Relaxed structures from a DFT study of Ni at the Σ5 (310)[001] symmetric tilt grain boundary in fcc Cu

They can include metastable forms and reference structures, such as a clean host or a free molecule. Learned potentials proposed many of the starting structures, and made any amorphous part.

A bicrystal and its third vector (Cu159Ni), relaxed in r2SCAN:
160
Lattice="7.1513 5.6536 0 -7.1513 5.6536 0 0 -0.0001 23.137" pbc="T T T"
Cu 0.897 0.91 -0.001
Cu -4.466 4.728 -0.001
Cu -0.892 4.728 0
Cu 2.683 4.728 0
Cu -2.68 6.567 -0.001
Cu 0.896 6.567 -0.001
Cu 4.472 6.564 -0.001
Cu -0.892 10.382 0
Cu -2.679 3.144 1.143
Cu 0.896 3.144 1.143
Cu -2.68 8.8 1.142
Cu 0.897 8.8 1.142
Cu -0.892 1.417 1.552
Cu -4.467 7.072 1.552
Cu -0.892 7.072 1.551
Cu 2.684 7.072 1.552
Cu -6.255 5.37 2.091
Cu -2.68 5.369 2.088
Cu 0.896 5.369 2.088
Cu 4.471 5.37 2.091
Cu -4.467 3.709 2.69
Cu -0.892 3.71 2.69
Cu 2.684 3.709 2.69
Cu -0.892 9.364 2.689
Cu 0.896 1.967 3.275
Cu -2.68 7.621 3.273
Cu 0.896 7.621 3.273
Cu 4.472 7.62 3.275
Cu -4.467 5.944 3.808
Cu -0.892 5.945 3.807
Cu 2.683 5.944 3.808
Cu 6.26 5.943 3.81
Cu 4.472 4.25 4.369
Cu -2.679 4.251 4.368
Cu 0.896 4.251 4.368
Cu 0.896 9.903 4.369
Cu -0.892 2.551 4.946
Cu 2.686 2.551 4.948
Cu -0.892 8.205 4.943
Cu 2.683 8.205 4.948
Cu 0.897 0.848 5.511
Cu -2.678 6.505 5.51
Cu 0.895 6.505 5.51
Cu 4.471 6.502 5.511
Cu -4.466 4.813 6.061
Cu -0.892 4.817 6.062
Cu 2.683 4.813 6.061
Cu -0.892 10.462 6.066
Cu -2.678 3.112 6.624
Cu 0.895 3.112 6.624
Cu -2.672 8.769 6.629
Cu 0.889 8.769 6.629
Cu -0.892 1.413 7.2
Cu -4.467 7.065 7.202
Cu -0.892 7.077 7.204
Cu 2.684 7.065 7.202
Cu -6.263 5.363 7.758
Cu -2.676 5.375 7.763
Cu 0.893 5.375 7.763
Cu 4.48 5.363 7.758
Cu -4.464 3.696 8.292
Cu -0.892 3.694 8.297
Cu 2.681 3.696 8.292
Ni -0.891 9.346 8.291
Cu 0.898 1.947 8.878
Cu -2.671 7.618 8.871
Cu 0.888 7.618 8.871
Cu 4.47 7.6 8.877
Cu -4.462 5.946 9.474
Cu -0.891 5.948 9.481
Cu 2.679 5.946 9.474
Cu 6.26 5.932 9.462
Cu -2.68 4.239 10.016
Cu 0.896 4.239 10.016
Cu 4.479 4.244 9.999
Cu 0.89 9.897 9.999
Cu -0.892 2.502 10.421
Cu 2.691 2.515 10.42
Cu -0.891 8.181 10.415
Cu 2.678 8.168 10.42
Cu 0.9 0.935 11.568
Cu -4.473 4.747 11.561
Cu -0.891 4.743 11.563
Cu 2.69 4.747 11.561
Cu -2.677 6.584 11.566
Cu 0.893 6.583 11.566
Cu 4.468 6.589 11.569
Cu -0.891 10.409 11.563
Cu -0.891 2.516 12.708
Cu 2.685 2.516 12.707
Cu -0.892 8.169 12.704
Cu 2.683 8.17 12.707
Cu -2.681 4.243 13.114
Cu 0.898 4.243 13.114
Cu 4.474 4.244 13.116
Cu 0.895 9.898 13.117
Cu -4.468 5.946 13.652
Cu -0.892 5.946 13.65
Cu 2.685 5.946 13.652
Cu 6.26 5.946 13.654
Cu 0.897 1.954 14.255
Cu -2.679 7.606 14.252
Cu 0.896 7.606 14.252
Cu 4.472 7.607 14.255
Cu -4.468 3.696 14.838
Cu -0.892 3.696 14.837
Cu 2.685 3.696 14.838
Cu -0.892 9.348 14.836
Cu -6.255 5.372 15.372
Cu -2.679 5.372 15.371
Cu 0.896 5.372 15.371
Cu 4.472 5.372 15.372
Cu -0.892 1.413 15.931
Cu -4.467 7.066 15.931
Cu -0.892 7.065 15.93
Cu 2.684 7.066 15.931
Cu -2.68 3.112 16.51
Cu 0.896 3.112 16.51
Cu -2.679 8.765 16.509
Cu 0.895 8.765 16.509
Cu -4.467 4.813 17.074
Cu -0.892 4.813 17.074
Cu 2.684 4.813 17.074
Cu -0.892 10.467 17.073
Cu 0.897 0.849 17.625
Cu -2.679 6.502 17.625
Cu 0.896 6.502 17.625
Cu 4.472 6.503 17.625
Cu -0.892 2.55 18.189
Cu 2.685 2.55 18.189
Cu -0.892 8.203 18.189
Cu 2.683 8.203 18.189
Cu -2.68 4.249 18.768
Cu 0.897 4.25 18.768
Cu 4.472 4.249 18.767
Cu 0.896 9.903 18.767
Cu -4.468 5.943 19.328
Cu -0.892 5.943 19.328
Cu 2.684 5.943 19.328
Cu 6.26 5.943 19.327
Cu 0.897 1.966 19.861
Cu -2.679 7.619 19.862
Cu 0.896 7.619 19.862
Cu 4.472 7.62 19.861
Cu -4.467 3.709 20.446
Cu -0.892 3.708 20.446
Cu 2.684 3.709 20.446
Cu -0.892 9.362 20.446
Cu -6.255 5.369 21.045
Cu -2.679 5.369 21.047
Cu 0.896 5.369 21.047
Cu 4.472 5.369 21.045
Cu -0.892 1.417 21.584
Cu -4.467 7.071 21.584
Cu -0.892 7.071 21.584
Cu 2.684 7.071 21.584
Cu -2.679 3.144 21.993
Cu 0.896 3.144 21.993
Cu -2.68 8.799 21.992
Cu 0.896 8.799 21.992

A bicrystal and its third vector (Cu79Ni), relaxed in r2SCAN:
80
Lattice="3.5757 5.6536 0.0011 -3.5757 5.6536 0.001 0.0001 0.0043 23.147" pbc="T T T"
Cu -0.892 4.715 0.003
Cu 2.684 4.716 0.007
Cu -2.681 6.554 0.003
Cu 0.897 6.554 0.003
Cu 0.896 3.137 1.146
Cu 0.896 8.79 1.146
Cu -0.892 1.41 1.557
Cu -0.892 7.064 1.556
Cu -2.68 5.362 2.093
Cu 0.895 5.362 2.095
Cu -0.892 3.704 2.695
Cu -0.892 9.358 2.696
Cu 0.895 1.963 3.279
Cu 0.895 7.617 3.279
Cu -0.892 5.941 3.816
Cu 2.683 5.939 3.816
Cu -2.681 4.248 4.375
Cu 0.896 4.248 4.376
Cu -0.892 2.55 4.954
Cu -0.892 8.202 4.951
Cu -2.68 6.504 5.519
Cu 0.896 6.504 5.518
Cu -0.892 4.817 6.067
Cu 2.683 4.81 6.073
Cu 0.904 3.117 6.637
Cu 0.887 8.771 6.637
Cu -0.892 1.419 7.206
Cu -0.892 7.074 7.213
Cu -2.688 5.369 7.765
Cu 0.904 5.369 7.766
Cu -0.892 3.7 8.299
Ni -0.892 9.349 8.3
Cu 0.902 1.964 8.878
Cu 0.889 7.618 8.878
Cu 2.684 5.941 9.468
Cu -0.892 5.951 9.482
Cu 0.901 4.246 10.007
Cu 0.89 9.9 10.007
Cu -0.892 2.512 10.423
Cu -0.892 8.184 10.423
Cu -0.892 4.752 11.563
Cu 2.683 4.765 11.567
Cu -2.675 6.597 11.582
Cu 0.89 6.597 11.58
Cu -0.892 2.527 12.712
Cu -0.893 8.182 12.713
Cu -2.68 4.254 13.122
Cu 0.895 4.254 13.123
Cu -0.892 5.955 13.657
Cu 2.683 5.955 13.659
Cu 0.896 1.962 14.261
Cu 0.895 7.616 14.261
Cu -0.893 3.704 14.843
Cu -0.893 9.357 14.846
Cu -2.68 5.38 15.379
Cu 0.895 5.38 15.38
Cu -0.892 1.418 15.938
Cu -0.892 7.073 15.942
Cu 0.896 3.118 16.518
Cu 0.895 8.772 16.518
Cu -0.892 4.817 17.083
Cu 2.683 4.819 17.082
Cu -2.68 6.506 17.635
Cu 0.895 6.506 17.634
Cu -0.892 2.552 18.197
Cu -0.892 8.207 18.2
Cu -2.681 4.252 18.776
Cu 0.896 4.252 18.777
Cu -0.892 5.945 19.338
Cu 2.683 5.944 19.337
Cu 0.896 1.967 19.873
Cu 0.895 7.621 19.872
Cu -0.892 3.708 20.454
Cu -0.892 9.363 20.459
Cu -2.68 5.368 21.056
Cu 0.896 5.368 21.057
Cu -0.892 1.415 21.593
Cu -0.892 7.069 21.597
Cu 0.895 3.143 22.006
Cu 0.896 8.797 22.006

A bicrystal and its third vector (Cu39Ni), relaxed in r2SCAN:
40
Lattice="3.5757 0 0 0 5.6536 -0.004 -0.0002 -0.0167 23.1101" pbc="T T T"
Cu 0.894 0.896 0.003
Cu 2.682 4.711 0.007
Cu 0.894 3.133 1.147
Cu 2.682 1.409 1.555
Cu 0.894 5.36 2.094
Cu 2.682 3.702 2.694
Cu 0.894 1.961 3.278
Cu 2.682 0.284 3.815
Cu 0.894 4.246 4.374
Cu 2.682 2.548 4.949
Cu 0.894 0.848 5.515
Cu 2.682 4.808 6.07
Cu 0.894 3.115 6.635
Cu 2.682 1.418 7.202
Cu 0.894 5.356 7.755
Ni 2.683 3.687 8.288
Cu 0.894 1.96 8.857
Cu 2.682 0.274 9.451
Cu 0.894 4.227 9.976
Cu 2.682 2.507 10.393
Cu 2.682 4.741 11.538
Cu 0.894 0.928 11.555
Cu 2.682 2.505 12.682
Cu 0.894 4.23 13.093
Cu 2.682 0.278 13.628
Cu 0.894 1.938 14.23
Cu 2.682 3.678 14.813
Cu 0.894 5.354 15.349
Cu 2.682 1.393 15.908
Cu 0.894 3.09 16.487
Cu 2.682 4.789 17.051
Cu 0.894 0.822 17.602
Cu 2.682 2.521 18.167
Cu 0.894 4.219 18.745
Cu 2.682 0.257 19.303
Cu 0.894 1.933 19.84
Cu 2.682 3.674 20.426
Cu 0.894 5.332 21.022
Cu 2.682 1.38 21.562
Cu 0.894 3.105 21.972
